Relaxed surfaces of MgAgF5 (C2/c)

Miller indices refer to the conventional cell with roughly a = 8.1 Å, b = 7.6 Å, c = 7.5 Å, beta = 125.3°. A slab's termination, or an adsorbate's site, needn't be the most stable one. Unless it was free, the lattice is the bulk crystal's, which may come from another functional.

A (100) slab (8 Ag, 40 F and 8 Mg atoms), relaxed in r2SCAN:
56
Lattice="7.5156 0 0 0 7.527 0 0 0 26.9071" pbc="T T F"
F 1.019 0.226 7.068
F 4.777 7.301 7.068
F 2.815 1.883 8.197
F 6.572 5.644 8.197
Ag 2.385 0.008 8.351
F 5.713 1.873 8.441
F 1.955 5.654 8.441
Ag 6.143 7.519 8.351
F 0.497 3.422 8.532
F 4.254 4.105 8.532
Mg 2.379 3.745 8.643
Mg 6.137 3.782 8.643
F 0.012 0.221 9.718
F 3.77 7.306 9.718
F 2.331 3.54 10.594
F 6.088 3.987 10.594
F 4.273 1.95 11.597
F 0.516 5.577 11.597
Mg 3.75 0.007 11.713
Mg 7.508 7.52 11.713
F 1.871 0.392 11.754
F 5.629 7.135 11.754
Ag 0.009 3.753 11.88
Ag 3.767 3.775 11.88
F 7.032 1.919 12.09
F 3.274 5.608 12.09
F 1.435 3.512 13.162
F 5.192 4.015 13.162
F 3.696 0.252 13.745
F 7.453 7.275 13.745
F 5.614 1.845 14.817
F 1.856 5.682 14.817
Ag 5.121 0.011 15.027
Ag 1.363 7.516 15.027
F 3.259 3.372 15.154
Mg 1.38 3.757 15.195
Mg 5.138 3.77 15.195
F 7.017 4.155 15.154
F 0.857 1.813 15.31
F 4.615 5.714 15.31
F 2.8 0.224 16.313
F 6.558 7.303 16.313
F 5.118 3.542 17.19
F 1.361 3.985 17.19
Mg 2.751 0.018 18.264
Mg 6.509 7.509 18.264
F 4.634 0.342 18.375
F 0.876 7.185 18.375
F 6.933 1.89 18.466
F 3.175 5.637 18.466
Ag 2.745 3.756 18.556
Ag 6.503 3.771 18.556
F 2.316 1.88 18.71
F 6.073 5.647 18.71
F 4.111 3.537 19.839
F 0.353 3.99 19.839

A (010) slab (6 Ag, 30 F and 6 Mg atoms), relaxed in r2SCAN:
42
Lattice="7.1547 0 0 -2.8833 6.9405 0 0 0 25.5881" pbc="T T F"
F -1.413 3.8 7.112
F 4.243 6.611 7.112
F 2.857 1.735 8.53
F 5.381 0.804 8.796
F 0.332 2.666 8.796
Ag 0.014 0.013 8.942
Ag 5.699 3.458 8.942
F 1.415 5.205 8.943
Mg 3.58 0.035 9.03
Mg 2.133 3.435 9.03
F 3.921 4.272 9.054
F -1.091 6.139 9.054
F 0.075 0.426 10.836
F 5.638 3.044 10.836
F 3.534 0.466 10.941
F 2.179 3.004 10.941
F 0.409 4.295 12.53
F -2.162 5.205 12.472
F 2.421 6.115 12.53
Mg 0 0 12.794
Ag 3.577 0 12.794
Mg -1.442 3.47 12.794
Ag 2.136 3.47 12.794
F 1.85 0.825 13.058
F -0.721 1.735 13.116
F 3.863 2.645 13.058
F 2.092 3.936 14.647
F 0.737 6.475 14.647
F -1.367 3.897 14.752
F 4.197 6.514 14.752
F 5.363 0.801 16.534
F 0.35 2.669 16.534
F 2.857 1.735 16.645
Ag -1.427 3.483 16.646
Mg 2.139 3.505 16.558
Mg 0.691 6.906 16.558
Ag 4.257 6.928 16.646
F 3.94 4.274 16.792
F -1.11 6.137 16.792
F 1.415 5.205 17.058
F 0.028 0.33 18.476
F 5.685 3.141 18.476
